Relaxed crystal structures

BaAuIn2 (Cmcm), relaxed in r2SCAN:
{"group": "Cmcm", "cell": {"a": 4.579, "b": 12.546, "c": 7.993}, "sites": [["Ba", "4c", 0, 0.0514, 0.25], ["Au", "4c", 0, 0.7739, 0.25], ["In", "8f", 0, 0.3391, 0.0572]]}

TiNb2Au (Ama2), relaxed in r2SCAN:
{"group": "Ama2", "cell": {"a": 5.176, "b": 7.347, "c": 7.292}, "sites": [["Nb", "4a", 0, 0, 0], ["Au", "4b", 0.25, 0.237, 0.7434], ["Ti", "4b", 0.25, 0.8734, 0.6162], ["Nb", "4b", 0.25, 0.1205, 0.3648]]}

Nb2MoAu (Ama2), relaxed in r2SCAN:
{"group": "Ama2", "cell": {"a": 5.171, "b": 7.276, "c": 7.265}, "sites": [["Nb", "4a", 0, 0, 0], ["Au", "4b", 0.25, 0.2549, 0.7578], ["Mo", "4b", 0.25, 0.8778, 0.6386], ["Nb", "4b", 0.25, 0.1277, 0.3882]]}

Ca2LaAu (Pmn21), relaxed in r2SCAN:
{"group": "Pmn2_1", "cell": {"a": 10.022, "b": 7.783, "c": 6.766}, "sites": [["La", "4b", 0.1927, 0.9343, 0.3344], ["Ca", "4b", 0.1852, 0.429, 0.1722], ["Ca", "2a", 0, 0.7806, 0.8615], ["Ca", "2a", 0, 0.2871, 0.6407], ["Au", "2a", 0, 0.6369, 0.447], ["Au", "2a", 0, 0.1323, 0.0515]]}

La2RhAu (Amm2), relaxed in r2SCAN:
{"group": "Amm2", "cell": {"a": 4.601, "b": 4.133, "c": 10.83}, "sites": [["La", "2a", 0, 0, 0.138], ["Au", "2a", 0, 0, 0.4241], ["La", "2b", 0.5, 0, 0.8523], ["Rh", "2b", 0.5, 0, 0.6107]]}

Ti2NbAu (Ama2), relaxed in r2SCAN:
{"group": "Ama2", "cell": {"a": 5.135, "b": 7.259, "c": 7.234}, "sites": [["Ti", "4a", 0, 0, 0], ["Au", "4b", 0.25, 0.2574, 0.7517], ["Nb", "4b", 0.25, 0.8772, 0.6285], ["Ti", "4b", 0.25, 0.126, 0.377]]}

La2PtAu (Amm2), relaxed in r2SCAN:
{"group": "Amm2", "cell": {"a": 4.639, "b": 4.003, "c": 11.402}, "sites": [["La", "2a", 0, 0, 0.138], ["Au", "2a", 0, 0, 0.4157], ["La", "2b", 0.5, 0, 0.8665], ["Pt", "2b", 0.5, 0, 0.5975]]}
